Relaxed structures: Sb2Te3 on MoTe2

In the stack, the two sheets are strained by up to about 3% to share a cell.

The stack (Mo4Sb6Te17), relaxed in r2SCAN+rVV10:
27
Lattice="7.2355 0 0 -3.6177 6.2661 0 0 0 28.6971" pbc="T T F"
Te 0.004 2.089 7.029
Te 3.619 2.089 7.029
Te -1.81 5.218 7.029
Te 1.804 5.225 7.028
Mo 3.608 0.005 8.798
Mo 1.818 3.139 8.795
Mo 5.428 3.129 8.797
Mo 3.617 6.261 8.793
Te 0.017 2.086 10.551
Te 3.621 2.091 10.576
Te -1.816 5.212 10.568
Te 1.797 5.233 10.561
Te 2.733 0.182 14.247
Te -0.921 2.264 14.263
Te 2.735 4.329 14.252
Sb 0.312 0.167 15.998
Sb 3.928 2.259 15.988
Sb 0.309 4.35 15.996
Te 5.137 0.166 18.008
Te 1.51 2.258 18.011
Te -2.1 4.352 18.006
Sb 2.722 0.171 20.023
Sb -0.894 2.258 20.021
Sb 2.72 4.347 20.022
Te 0.31 0.171 21.75
Te 3.928 2.259 21.754
Te 0.31 4.347 21.752
